Relaxed crystal structures

SrV2O(PO4)2 (Pnma), relaxed in r2SCAN+U:
{"group": "Pnma", "cell": {"a": 14.227, "b": 6.569, "c": 7.538}, "sites": [["Sr", "4c", 0.2189, 0.25, 0.1227], ["V", "4a", 0, 0, 0], ["V", "4c", 0.1169, 0.25, 0.6551], ["P", "4c", 0.3099, 0.25, 0.6111], ["P", "4c", 0.4386, 0.25, 0.1461], ["O", "4c", 0.0126, 0.25, 0.4975], ["O", "4c", 0.0551, 0.25, 0.8759], ["O", "4c", 0.2339, 0.25, 0.4656], ["O", "4c", 0.2508, 0.25, 0.7822], ["O", "4c", 0.4902, 0.25, 0.3283], ["O", "8d", 0.1262, 0.5638, 0.6393], ["O", "8d", 0.1264, 0.5611, 0.1014]]}

MgAl2O4 (P4122), relaxed in r2SCAN+U:
{"group": "P4_122", "cell": {"a": 5.693, "c": 8.006}, "sites": [["Mg", "4a", 0, 0.2472, 0], ["Al", "4b", 0.5, 0.2467, 0], ["Al", "4c", 0.2545, 0.2545, 0.375], ["O", "8d", 0.9892, 0.2652, 0.2557], ["O", "8d", 0.5089, 0.2644, 0.2381]]}

MgV3O4 (I4/mmm), relaxed in r2SCAN+U:
{"group": "I4/mmm", "cell": {"a": 4.305, "c": 8.58}, "sites": [["Mg", "2a", 0, 0, 0], ["V", "2b", 0, 0, 0.5], ["V", "4d", 0, 0.5, 0.25], ["O", "4c", 0, 0.5, 0], ["O", "4e", 0, 0, 0.2437]]}

Mg3V5O8 (R-3m), relaxed in r2SCAN+U:
{"group": "R-3m", "cell": {"a": 6.027, "c": 14.953}, "sites": [["V", "3a", 0, 0, 0], ["V", "9d", 0.5, 0, 0.5], ["V", "3b", 0, 0, 0.5], ["Mg", "9e", 0.5, 0, 0], ["O", "6c", 0, 0, 0.2539], ["O", "18h", 0.497, 0.503, 0.2531]]}

Al2VO4 (Imma), relaxed in r2SCAN+U:
{"group": "Imma", "cell": {"a": 5.66, "b": 11.729, "c": 8.196}, "sites": [["Al", "4a", 0, 0, 0], ["Al", "4e", 0, 0.25, 0.9709], ["V", "8g", 0.25, 0.1275, 0.25], ["Al", "8h", 0, 0.1196, 0.6322], ["O", "4e", 0, 0.25, 0.1963], ["O", "4e", 0, 0.25, 0.744], ["O", "8h", 0, 0.997, 0.2302], ["O", "16j", 0.2333, 0.123, 0.9878]]}

Al2VO4 (Pmma), relaxed in r2SCAN+U:
{"group": "Pmma", "cell": {"a": 5.669, "b": 2.954, "c": 8.229}, "sites": [["V", "2a", 0, 0, 0], ["Al", "2f", 0.25, 0.5, 0.7221], ["Al", "2e", 0.25, 0, 0.378], ["O", "2f", 0.25, 0.5, 0.9465], ["O", "2f", 0.25, 0.5, 0.4952], ["O", "4i", 0.0202, 0, 0.7316]]}
